Relaxed point defects in Hf3ZrO8 (P-1)

Each is one defect in a periodic cell, named by the atoms that it adds and removes. Nearby atoms may have rearranged, and its site needn't be the most stable one. Unless it was free, the lattice is the bulk crystal's, which may come from another functional.

V in place of one Zr atom (Hf24O64VZr7, atomic moments summing to 0.9 μB), loosely relaxed in HSE06:
96
Lattice="1.7794 10.4583 -0.0022 -9.3587 5.2644 0.0025 -0.8717 -5.2199 10.3862" pbc="T T T"
Hf -5.568 4.163 0.211
Hf -4.705 9.392 0.216
Hf 0.44 9.373 0.215
Hf -0.394 4.134 0.253
O -2.086 0.788 0.902
O -6.327 6.038 0.903
O -1.182 6.008 0.902
O -5.426 11.261 0.889
O -8.678 7.742 1.246
O -4.454 2.495 1.253
O -9.132 5.143 1.325
O -4.011 5.131 1.32
O -3.631 7.742 1.251
O -3.125 10.35 1.323
O -7.798 12.967 1.254
O -8.197 10.334 1.381
O -6.755 3.411 1.688
O -1.634 3.397 1.69
O -0.742 8.613 1.686
O -5.986 8.678 1.726
Hf -0.86 1.556 2.364
Hf 0.023 6.724 2.375
Hf -5.144 6.791 2.374
Hf -4.235 12.003 2.369
Zr -8.454 3.745 2.811
Zr -3.331 3.721 2.809
Zr -2.433 8.947 2.808
V -7.471 8.93 2.887
O -2.567 1.84 3.501
O -1.7 7.05 3.478
O -6.831 7.171 3.485
O -5.927 12.31 3.495
O -0.221 0.158 3.868
O -4.913 2.753 3.932
O 0.292 2.784 3.88
O -4.47 5.392 3.852
O 0.674 5.35 3.861
O -4.029 7.985 3.927
O 1.101 7.971 3.928
O -3.578 10.606 3.859
O -6.437 9.663 4.232
O -7.24 4.523 4.267
O -2.141 4.458 4.306
O -1.246 9.69 4.299
Hf -3.775 1.109 4.965
Hf -2.886 6.333 4.966
Hf -8.015 6.381 4.966
Hf -7.148 11.583 4.953
Hf -1.324 -1.069 5.413
Hf -5.559 4.175 5.404
Hf -0.413 4.157 5.381
Hf -4.665 9.38 5.405
O -7.219 0.781 6.045
O -2.083 0.797 6.082
O -1.177 6.033 6.059
O -6.313 6.051 6.066
O -9.549 2.542 6.437
O -4.428 2.517 6.442
O -8.669 7.773 6.428
O -3.541 7.754 6.436
O -4.889 -0.116 6.515
O -9.109 5.149 6.523
O -3.994 5.123 6.52
O -8.217 10.371 6.52
O -2.513 -1.799 6.893
O -6.765 3.432 6.864
O -1.623 3.432 6.886
O -5.878 8.666 6.867
Zr -6.011 1.544 7.552
Zr -0.881 1.542 7.57
Zr -5.117 6.78 7.569
Zr 0.011 6.761 7.563
Hf -4.198 -1.498 8.023
Hf -8.451 3.745 8.005
Hf -3.324 3.723 8.009
Hf -7.559 8.976 8.016
O -7.708 1.872 8.675
O -2.585 1.859 8.69
O -6.824 7.104 8.687
O -1.7 7.082 8.678
O -0.643 -2.472 9.125
O -5.318 0.144 9.053
O -0.196 0.127 9.071
O -4.889 2.77 9.126
O 0.241 2.758 9.128
O -4.446 5.366 9.065
O 0.69 5.357 9.056
O -3.994 8.003 9.126
O -2.999 -0.763 9.497
O -7.241 4.482 9.471
O -2.123 4.469 9.484
O -6.349 9.718 9.476
Hf -8.894 1.14 10.17
Hf -3.761 1.095 10.169
Hf -8.006 6.344 10.185
Hf -2.875 6.334 10.171

V in place of one Zr atom (Hf24O64VZr7, charge -1, atomic moments summing to 1.9 μB), loosely relaxed in HSE06:
96
Lattice="1.7794 10.4583 -0.0022 -9.3587 5.2644 0.0025 -0.8717 -5.2199 10.3862" pbc="T T T"
Hf -0.412 4.147 0.247
Hf -5.572 4.17 0.22
Hf -4.71 9.383 0.24
Hf 0.443 9.381 0.223
O -2.089 0.793 0.899
O -6.33 6.043 0.898
O -1.204 6.016 0.902
O -5.423 11.277 0.881
O -8.691 7.759 1.25
O -4.458 2.497 1.255
O -4.017 5.131 1.322
O -9.132 5.156 1.331
O -3.58 7.731 1.255
O -8.237 10.386 1.335
O -3.121 10.354 1.325
O -7.791 12.984 1.256
O -6.75 3.421 1.701
O -1.641 3.403 1.696
O -0.734 8.619 1.694
O -5.888 8.671 1.714
Hf -0.867 1.558 2.386
Hf 0.022 6.725 2.377
Hf -5.163 6.822 2.383
Hf -4.236 12.002 2.37
Zr -8.459 3.742 2.819
Zr -3.342 3.728 2.815
V -7.567 8.913 2.818
Zr -2.435 8.942 2.813
O -2.594 1.828 3.488
O -1.698 7.045 3.482
O -6.835 7.133 3.501
O -5.924 12.318 3.488
O -0.23 0.125 3.865
O 0.193 2.724 3.923
O -4.92 2.755 3.939
O 0.65 5.334 3.859
O -4.472 5.391 3.862
O -4.015 7.983 3.936
O 1.098 7.951 3.926
O -3.564 10.611 3.857
O -7.253 4.502 4.293
O -2.153 4.451 4.315
O -6.38 9.699 4.292
O -1.244 9.68 4.308
Hf -7.127 11.534 4.935
Hf -3.78 1.102 4.972
Hf -2.89 6.336 4.97
Hf -8.014 6.384 4.95
Hf -1.316 -1.085 5.409
Hf -0.412 4.146 5.374
Hf -5.562 4.181 5.407
Hf -4.711 9.399 5.385
O -7.206 0.815 6.068
O -2.077 0.795 6.076
O -1.182 6.033 6.063
O -6.312 6.058 6.073
O -9.551 2.536 6.441
O -4.424 2.523 6.446
O -3.541 7.746 6.446
O -8.656 7.772 6.444
O -4.881 -0.103 6.523
O -9.113 5.143 6.523
O -3.992 5.121 6.522
O -8.223 10.365 6.528
O -2.515 -1.798 6.895
O -6.753 3.447 6.886
O -1.623 3.431 6.89
O -5.861 8.681 6.91
Zr -0.881 1.541 7.565
Zr -6.005 1.551 7.562
Zr -5.117 6.783 7.574
Zr 0.011 6.76 7.555
Hf -4.211 -1.5 8.012
Hf -8.453 3.745 8.006
Hf -3.323 3.728 8.013
Hf -7.56 8.974 8.021
O -7.713 1.871 8.681
O -2.59 1.857 8.686
O -6.831 7.102 8.688
O -1.702 7.082 8.677
O -0.648 -2.469 9.129
O -5.329 0.145 9.058
O -0.206 0.129 9.056
O -4.888 2.773 9.133
O 0.234 2.758 9.137
O -4.431 5.376 9.055
O 0.687 5.362 9.061
O -3.994 8.008 9.136
O -3.01 -0.763 9.491
O -7.251 4.483 9.479
O -2.121 4.466 9.489
O -6.362 9.718 9.495
Hf -8.898 1.147 10.18
Hf -3.769 1.101 10.174
Hf -8.016 6.344 10.19
Hf -2.877 6.337 10.169

V in place of one Zr atom (Hf24O64VZr7, charge -2, atomic moments summing to 2.7 μB), loosely relaxed in HSE06:
96
Lattice="1.7794 10.4583 -0.0022 -9.3587 5.2644 0.0025 -0.8717 -5.2199 10.3862" pbc="T T T"
Hf -5.572 4.171 0.216
Hf -4.675 9.383 0.218
Hf 0.446 9.384 0.236
Hf -0.413 4.157 0.253
O -2.085 0.797 0.899
O -6.325 6.045 0.872
O -1.22 6.018 0.912
O -5.413 11.284 0.867
O -8.719 7.738 1.202
O -3.504 7.725 1.24
O -4.456 2.503 1.252
O -4.02 5.131 1.323
O -9.126 5.16 1.335
O -8.274 10.442 1.314
O -3.108 10.366 1.32
O -7.783 13.003 1.257
O -6.737 3.431 1.711
O -1.641 3.413 1.705
O -5.77 8.643 1.672
O -0.73 8.633 1.707
Hf -0.861 1.568 2.396
Hf 0.015 6.74 2.394
Hf -5.145 6.808 2.365
Hf -4.24 12 2.364
V -7.511 8.791 2.726
Zr -8.457 3.75 2.822
Zr -3.343 3.726 2.821
Zr -2.451 8.939 2.809
O -2.613 1.821 3.475
O -6.804 6.99 3.496
O -1.722 7.055 3.485
O -5.933 12.305 3.467
O -0.228 0.125 3.861
O -4.928 2.75 3.94
O -4.463 5.372 3.868
O -4.03 7.979 3.938
O 1.11 7.994 3.913
O -3.573 10.608 3.85
O 0.127 2.691 3.963
O 0.527 5.492 3.977
O -2.158 4.449 4.322
O -7.277 4.458 4.337
O -6.404 9.701 4.337
O -1.249 9.679 4.311
Hf -8.014 6.385 4.949
Hf -7.14 11.533 4.923
Hf -3.785 1.094 4.969
Hf -2.895 6.335 4.978
Hf -1.313 -1.081 5.403
Hf -5.564 4.176 5.411
Hf -0.394 4.158 5.353
Hf -4.736 9.41 5.378
O -7.2 0.831 6.071
O -2.075 0.802 6.067
O -1.222 6.03 6.108
O -6.31 6.053 6.082
O -9.558 2.543 6.433
O -4.418 2.523 6.44
O -4.877 -0.098 6.523
O -9.115 5.145 6.523
O -3.994 5.117 6.523
O -3.546 7.744 6.453
O -8.638 7.776 6.459
O -8.224 10.372 6.55
O -2.519 -1.794 6.889
O -1.613 3.431 6.891
O -6.742 3.451 6.905
O -5.859 8.686 6.925
Zr -6.001 1.55 7.558
Zr -0.873 1.544 7.557
Zr -5.123 6.784 7.575
Zr 0.01 6.763 7.551
Hf -4.213 -1.496 8.007
Hf -8.453 3.748 8.007
Hf -3.307 3.729 8.003
Hf -7.568 8.969 8.023
O -7.717 1.867 8.67
O -2.581 1.856 8.678
O -6.834 7.097 8.688
O -1.698 7.092 8.685
O -0.206 0.128 9.048
O -4.413 5.384 9.045
O -0.648 -2.462 9.113
O -5.33 0.144 9.055
O -4.876 2.773 9.119
O 0.227 2.757 9.143
O 0.68 5.36 9.066
O -3.992 8.012 9.137
O -3.01 -0.762 9.487
O -7.254 4.478 9.488
O -2.118 4.465 9.493
O -6.368 9.706 9.5
Hf -8.904 1.143 10.167
Hf -3.758 1.104 10.17
Hf -8.025 6.344 10.205
Hf -2.868 6.343 10.174

V in place of one Zr atom (Hf24O64VZr7, charge -3, atomic moments summing to 3.4 μB), loosely relaxed in HSE06:
96
Lattice="1.7794 10.4583 -0.0022 -9.3587 5.2644 0.0025 -0.8717 -5.2199 10.3862" pbc="T T T"
Hf -5.573 4.169 0.217
Hf -0.413 4.158 0.248
Hf -4.669 9.386 0.216
Hf 0.45 9.384 0.239
O -2.081 0.803 0.89
O -6.323 6.048 0.863
O -1.22 6.024 0.906
O -5.412 11.292 0.863
O -8.718 7.738 1.198
O -3.505 7.723 1.239
O -4.445 2.501 1.252
O -4.016 5.131 1.32
O -9.121 5.164 1.333
O -8.281 10.44 1.316
O -3.109 10.367 1.324
O -7.792 12.996 1.258
O -6.725 3.438 1.725
O -1.634 3.418 1.713
O -5.764 8.64 1.668
O -0.729 8.641 1.716
Hf -0.862 1.567 2.394
Hf 0.014 6.739 2.395
Hf -5.143 6.803 2.362
Hf -4.235 12.003 2.368
V -7.516 8.789 2.723
Zr -8.465 3.747 2.825
Zr -3.353 3.724 2.821
Zr -2.452 8.939 2.814
O -2.62 1.815 3.464
O -6.807 6.978 3.487
O -1.732 7.051 3.478
O -5.945 12.296 3.457
O -0.232 0.127 3.859
O -4.936 2.744 3.943
O -4.464 5.371 3.865
O -4.042 7.976 3.93
O 1.087 7.982 3.912
O -3.577 10.604 3.854
O 0.128 2.697 3.953
O 0.524 5.49 3.98
O -7.282 4.448 4.347
O -2.164 4.442 4.329
O -6.406 9.7 4.348
O -1.25 9.676 4.317
Hf -7.14 11.534 4.929
Hf -3.78 1.093 4.974
Hf -2.904 6.335 4.983
Hf -8.019 6.381 4.953
Hf -1.308 -1.079 5.404
Hf -5.568 4.182 5.411
Hf -0.394 4.157 5.354
Hf -4.734 9.409 5.383
O -7.193 0.839 6.065
O -2.07 0.806 6.053
O -1.222 6.033 6.101
O -6.316 6.05 6.074
O -9.551 2.542 6.438
O -4.42 2.524 6.439
O -8.606 7.798 6.442
O -4.877 -0.093 6.523
O -9.113 5.139 6.525
O -3.987 5.118 6.521
O -3.511 7.762 6.454
O -8.22 10.378 6.548
O -2.51 -1.792 6.9
O -1.599 3.446 6.905
O -6.736 3.456 6.917
O -5.844 8.697 6.94
Zr 0.013 6.76 7.548
Zr -5.997 1.552 7.562
Zr -0.851 1.554 7.556
Zr -5.113 6.791 7.568
Hf -4.215 -1.495 8.006
Hf -3.309 3.727 8.003
Hf -8.455 3.752 8.009
Hf -7.576 8.961 8.021
O -7.721 1.865 8.666
O -2.598 1.85 8.663
O -6.846 7.086 8.675
O -1.697 7.087 8.68
O -4.414 5.38 9.046
O -0.651 -2.465 9.111
O -5.33 0.144 9.057
O -0.214 0.118 9.057
O -4.894 2.771 9.12
O 0.681 5.359 9.064
O -3.982 8.017 9.144
O 0.218 2.759 9.156
O -3.013 -0.766 9.494
O -7.256 4.474 9.498
O -2.12 4.459 9.503
O -6.37 9.696 9.507
Hf -8.907 1.139 10.163
Hf -3.758 1.108 10.163
Hf -8.028 6.344 10.197
Hf -2.872 6.341 10.17
